Relaxed structures: Sr2AlTaO6

In Sr2AlTaO6, one Ta atom in 4 was replaced by Zn or Gd. All runs used one cell of 40 atoms, in which the atoms and the lattice relaxed.

Sr2AlTaO6 (Fm-3m), relaxed in PBEsol (our DFT code):
{"group": "Fm-3m", "cell": {"a": 7.769}, "sites": [["Al", "4a", 0, 0, 0], ["O", "24e", 0, 0, 0.2456], ["Sr", "8c", 0.25, 0.25, 0.25], ["Ta", "4b", 0, 0, 0.5]]}

Zn substituting for Ta in Sr2AlTaO6 (Fm-3m), 1 in 4, spin-polarized, relaxed in PBEsol (our DFT code):
{"group": "Pm-3m", "cell": {"a": 7.769}, "sites": [["Al", "1a", 0, 0, 0], ["Al", "3c", 0, 0.5, 0.5], ["O", "6e", 0, 0, 0.2464], ["O", "6f", 0.24, 0.5, 0.5], ["O", "12h", 0, 0.2544, 0.5], ["Sr", "8g", 0.2573, 0.2573, 0.2573], ["Ta", "3d", 0, 0, 0.5], ["Zn", "1b", 0.5, 0.5, 0.5]]}

Zn substituting for Ta in Sr2AlTaO6 (Fm-3m), 1 in 4, spin-polarized, relaxed in WC (SIESTA):
{"group": "Pm-3m", "cell": {"a": 7.78}, "sites": [["Al", "1a", 0, 0, 0], ["Al", "3c", 0, 0.5, 0.5], ["O", "6e", 0, 0, 0.2467], ["O", "6f", 0.2394, 0.5, 0.5], ["O", "12h", 0, 0.2539, 0.5], ["Sr", "8g", 0.2569, 0.2569, 0.2569], ["Ta", "3d", 0, 0, 0.5], ["Zn", "1b", 0.5, 0.5, 0.5]]}

Gd substituting for Ta in Sr2AlTaO6 (Fm-3m), 1 in 4, spin-polarized, relaxed in PBEsol (our DFT code):
40
Lattice="-0.0145 0.0154 7.8461 7.8409 0.0148 -0.0145 0.0148 7.8482 0.0154" pbc="T T T"
Ta 3.915 0.01 -0.001
Al 7.835 0.018 -0.009
O 7.789 1.948 0.039
Al 3.922 3.934 0.006
Ta 7.843 3.942 -0.001
O 1.922 0.06 0.054
O 5.869 3.984 0.202
O 3.871 5.886 0.187
O 3.672 3.733 1.798
Sr 5.887 1.954 1.903
Sr 5.935 5.918 1.945
O 7.79 7.83 1.937
O 3.961 0.195 1.973
Sr 1.935 1.916 1.956
O 0.192 3.976 1.986
Sr 1.971 5.886 1.984
O 6.044 3.704 3.697
O 4.148 6.073 3.713
Al 3.907 0.018 3.922
Ta 7.828 0.025 3.915
O 0.187 1.985 3.895
Gd 3.915 3.942 3.929
Al 7.835 3.949 3.922
O 1.973 7.67 3.883
O 5.857 0.214 3.976
O 7.643 5.899 3.964
O 3.681 1.811 4.146
O 1.786 4.179 4.162
O 0.04 0.054 5.922
Sr 1.895 1.966 5.914
Sr 5.858 1.998 5.875
O 7.638 3.907 5.873
Sr 5.895 5.968 5.903
O 3.869 7.689 5.886
Sr 1.943 5.93 5.956
O 4.158 4.151 6.06
O 3.959 1.998 7.672
O 1.961 3.899 7.657
O 0.041 5.936 7.82
O 5.908 7.824 7.805
